Crystal record: Ta7Ir6 (R-3m)

The starting structure is a guess, made by putting other elements into another crystal's structure, and relaxing or resizing it with learned potentials.

Method
Our DFT code relaxed the cell in r2SCAN, with our DFT code's soft PAW datasets, plane waves to 500 eV, Gaussian smearing of 0.1 eV. That geometry also served for the hybrid HSE06 (our DFT code). A copy was also relaxed with PBEsol (our DFT code) and the machine-learned potential PET-OMat-S.

Computing times, on virtual CPUs of a shared AMD EPYC server
Method | k-points | One run
r2SCAN (our DFT code) | 7×7×7 | 97 s on 1 CPU
r2SCAN (VASP) | 7×7×7 | not given
PBEsol (our DFT code) | 7×7×7 | 68 s on 1 CPU
r2SCAN+SOC (our DFT code) | 7×7×7 | 1.7 min on 4 CPUs
HSE06 (our DFT code) | 7×7×7 | 71 s on 16 CPUs
HSE03 (our DFT code) | 7×7×7 | 56 s on 16 CPUs
PET-OMat-S | n/a | under 1 s on 1 CPU
One run is the wall time to compute the 13-atom cell from scratch, at fixed geometry with those k-points, plus any analysis of its bands, orbitals and charges, which differs between methods.

HSE06 tends to make a metal's bands too wide and its moments too large, so a GGA is often nearer to measurement. The density of states is a broadened average over interpolated bands, and can be 20% or more from the value at the Fermi level itself.

Structure
data_Ta7Ir6
_symmetry_space_group_name_H-M 'R-3m'
_symmetry_Int_Tables_number 166
_cell_length_a 5.254
_cell_length_b 5.254
_cell_length_c 26.759
_cell_angle_alpha 90
_cell_angle_beta 90
_cell_angle_gamma 120
loop_
_atom_site_label
_atom_site_fract_x
_atom_site_fract_y
_atom_site_fract_z
Ta1 0 0 0
Ta2 0 0 0.1661
Ta3 0 0 0.3461
Ta4 0 0 0.4506
Ir1 0.3383 0.1691 0.0792

Stability
At 0 K, PBEsol finds it unstable, with imaginary vibration at the zone centre (down to 32i cm⁻¹).

Properties
Property | r2SCAN | HSE06 | PBEsol | PET-OMat-S
Formation energy (eV/atom) | −0.569 | n/a | −0.514 | −0.547
Volume per atom (Å³) | 16.40 | n/a | 16.19 | 16.64
Bulk modulus (GPa) | n/a | n/a | 288 | 261
Density of states within 0.4 eV of E_F (states/eV per atom) | 0.78 | 0.66 | 0.81 | n/a
Shear modulus (GPa) | n/a | n/a | 135 | 123
Debye temperature from elasticity (K) | n/a | n/a | 349 | 335

It has no band gap in r2SCAN, and the states at the Fermi level are mainly Ta d and Ir d. It has none in HSE06 or HSE03 either.